Relaxed point defects in LuMg2 (I4/mmm)

Each is one defect in a periodic cell, named by the atoms that it adds and removes. Nearby atoms may have rearranged, and its site needn't be the most stable one. Unless it was free, the lattice is the bulk crystal's, which may come from another functional.

One interstitial H atom (HLu4Mg8), relaxed in r2SCAN with the lattice free:
13
Lattice="1.6735 -1.6602 -6.7069 -1.6335 -4.9817 6.7183 -10.051 3.3606 13.4002" pbc="T T T"
H 0.003 -1.661 -1.379
Lu 0.011 -3.308 -0.128
Lu 0.002 -0.04 -0.095
Lu -3.34 0.023 0.007
Mg -1.615 -4.949 2.282
Mg -1.646 -1.695 2.269
Mg -3.347 -3.327 4.343
Mg -3.397 0.01 4.314
Lu -5.004 -1.659 6.678
Mg -6.696 -3.276 8.957
Mg -6.705 -0.014 8.951
Mg -8.31 1.685 11.044
Mg -8.322 -1.643 11.072
